Relaxed point defects in Al4In4SbAs7 (P2)

Each is one defect in a periodic cell, named by the atoms that it adds and removes. Nearby atoms may have rearranged, and its site needn't be the most stable one. Unless it was free, the lattice is the bulk crystal's, which may come from another functional.

One interstitial H atom (Al16As28HIn16Sb4, charge +1), relaxed in HSE06:
65
Lattice="0.002 0 11.8649 -11.8004 0 5.8893 0.001 -11.8571 5.9324" pbc="T T T"
Al -1.521 -5.977 4.354
Al -4.418 -2.971 4.441
Al -1.52 -0.087 4.374
As -3.063 -7.353 5.715
As -2.979 -1.484 5.773
As -5.883 -4.271 5.912
As -8.789 -1.476 6.067
In -1.914 -9.14 7.179
In -4.477 -5.893 7.411
Al -7.335 -2.962 7.39
In -1.513 -2.898 7.446
Al -10.219 -0.062 7.484
H -0.243 -8.102 7.974
As -8.777 -4.436 8.734
As -11.785 -1.359 8.846
As -5.885 -7.559 8.89
As -5.876 -1.635 8.877
As -2.991 -4.431 9.008
As -3.053 -10.433 9.085
In -10.238 -8.796 10.292
Al -1.619 -5.974 10.316
In -10.232 -2.902 10.31
Al -1.549 -0.072 10.285
In -7.338 -11.844 10.379
Al -4.469 -8.888 10.392
In -7.328 -5.905 10.37
Al -4.435 -2.97 10.37
In -7.317 0.001 10.371
As -2.994 -7.436 11.712
As -2.978 -1.493 11.7
Sb -11.75 -10.553 11.794
Sb -11.775 -4.607 11.831
As -5.875 -4.287 11.843
As -5.888 -10.229 11.855
As -8.769 -7.41 11.987
As -8.774 -1.48 11.99
In -4.432 -11.849 13.322
Al -7.332 -8.902 13.315
In -4.435 -5.911 13.318
Al -7.307 -2.952 13.311
In -4.474 -0.038 13.313
In -1.521 -8.843 13.392
Al -10.109 -5.89 13.366
In -1.519 -2.928 13.367
Al -10.209 -0.049 13.386
As -8.763 -10.377 14.668
As -8.729 -4.39 14.692
As -5.899 -7.551 14.792
As -5.888 -1.64 14.834
As -11.777 -1.331 14.778
As -2.988 -10.372 14.961
As -11.577 -7.11 14.95
As -2.978 -4.448 14.956
In -10.242 -2.881 16.239
In -10.134 -8.87 16.319
Al -4.474 -8.902 16.266
In -7.31 -5.908 16.309
Sb -11.771 -4.627 17.723
Sb -11.78 -10.532 17.754
As -5.877 -10.222 17.78
As -8.729 -7.398 17.959
Al -7.312 -8.912 19.273
Al -10.206 -5.976 19.319
As -8.78 -10.367 20.611
As -11.78 -7.257 20.703

One interstitial H atom (Al16As28HIn16Sb4, atomic moments summing to 0.6 μB), relaxed in HSE06:
65
Lattice="0.002 0 11.8649 -11.8004 0 5.8893 0.001 -11.8571 5.9324" pbc="T T T"
As -0.008 -1.349 2.98
Al -1.525 -5.939 4.428
Al -4.438 -2.953 4.436
Al -1.557 -0.034 4.368
As -3.027 -7.404 5.733
As -2.968 -1.492 5.774
Sb -0.008 -10.532 5.926
As -5.893 -4.267 5.912
As -8.809 -1.477 6.038
In -1.632 -8.864 7.417
In -4.454 -5.907 7.37
Al -7.355 -2.951 7.377
In -1.48 -2.961 7.393
Al -10.249 -0.072 7.452
As -8.809 -4.411 8.738
As -0.029 -1.286 8.835
As -5.891 -7.559 8.861
As -0.22 -7.223 8.863
As -5.904 -1.615 8.867
As -3.04 -10.391 9.024
As -3.034 -4.398 8.994
In -10.278 -8.833 10.255
In -7.337 -5.897 10.333
Al -1.665 -5.933 10.323
Al -1.58 -0.031 10.278
In -7.343 -11.837 10.365
Al -4.471 -8.899 10.371
In -10.319 -2.957 10.357
Al -4.47 -2.948 10.36
As -3.049 -7.403 11.721
As -3.005 -1.475 11.689
Sb -0.008 -4.589 11.838
As -5.905 -4.282 11.842
As -5.902 -10.225 11.854
As -8.774 -7.447 11.893
Sb -11.66 -4.779 11.977
As -8.807 -1.498 11.963
In -4.435 -11.851 13.3
Al -7.378 -8.886 13.302
In -4.471 -5.9 13.345
Al -7.339 -2.941 13.311
Al -10.212 -0.024 13.335
In -1.523 -8.794 13.355
In -1.552 -2.896 13.382
Al -9.983 -6.279 13.691
As -8.813 -10.4 14.653
As -8.789 -4.368 14.681
As -5.933 -7.551 14.8
H -9.075 -7.325 14.771
As -0.013 -7.225 14.825
As -5.891 -1.626 14.808
As -2.999 -10.348 14.918
As -2.989 -4.442 14.971
In -10.177 -8.631 16.07
In -10.287 -2.844 16.2
In -7.357 -11.845 16.288
Al -4.471 -8.88 16.263
In -7.36 -5.883 16.295
Sb -11.749 -10.452 17.679
As -5.909 -10.209 17.752
As -8.795 -7.382 17.939
In -4.471 -11.841 19.231
Al -7.349 -8.885 19.24
Al -10.233 -5.952 19.318
As -8.786 -10.374 20.581

One interstitial H atom (Al16As28HIn16Sb4, charge -1), loosely relaxed in HSE06:
65
Lattice="0.002 0 11.8649 -11.8004 0 5.8893 0.001 -11.8571 5.9324" pbc="T T T"
As -0.021 -1.359 2.977
Al -1.512 -5.95 4.417
Al -4.458 -2.974 4.428
Al -1.597 -0.072 4.364
As -2.994 -7.427 5.736
As -3.018 -1.5 5.775
Sb -0.017 -10.548 5.923
As -5.897 -4.283 5.92
As -8.813 -1.488 6.019
In -4.435 -5.931 7.355
Al -7.361 -2.953 7.364
In -1.505 -2.971 7.386
Al -10.257 -0.096 7.445
In -1.583 -8.852 7.457
As -8.827 -4.414 8.685
As -5.88 -7.587 8.824
As -0.065 -7.293 8.913
As -5.902 -1.628 8.857
As -0.026 -1.36 8.88
As -3.052 -10.387 9.03
As -3.015 -4.442 9
In -10.315 -8.891 10.175
In -7.313 -5.883 10.244
Al -1.605 -5.994 10.289
In -10.337 -2.994 10.339
Al -4.466 -2.977 10.347
Al -1.582 -0.07 10.283
In -7.372 -0.01 10.345
In -7.328 -11.797 10.4
Al -4.531 -8.94 10.401
As -8.811 -7.419 11.703
As -3.044 -7.431 11.677
As -3.019 -1.498 11.69
Sb -0.015 -4.62 11.845
As -5.911 -4.296 11.825
Sb -0.032 -10.566 11.881
As -6.031 -10.115 11.949
As -8.819 -1.525 11.949
Sb -11.668 -4.779 11.974
In -4.507 -11.81 13.262
In -4.449 -5.917 13.31
Al -7.357 -2.966 13.308
In -4.478 0.001 13.306
In -1.585 -8.835 13.368
In -1.555 -2.914 13.382
Al -10.248 -0.108 13.362
Al -7.628 -8.652 13.456
Al -9.929 -6.339 13.593
H -8.852 -7.439 14.508
As -8.857 -10.413 14.673
As -8.771 -4.434 14.664
As -5.882 -7.542 14.81
As -0.04 -7.251 14.787
As -5.916 -1.628 14.815
As -3.03 -10.392 14.937
As -2.995 -4.457 14.966
In -10.306 -8.854 16.227
In -10.269 -2.917 16.204
Al -4.458 -8.909 16.282
In -7.33 -5.907 16.295
As -5.92 -10.229 17.749
As -8.81 -7.426 17.884
Al -7.37 -8.906 19.221
Al -10.235 -6.001 19.291
As -8.793 -10.426 20.545
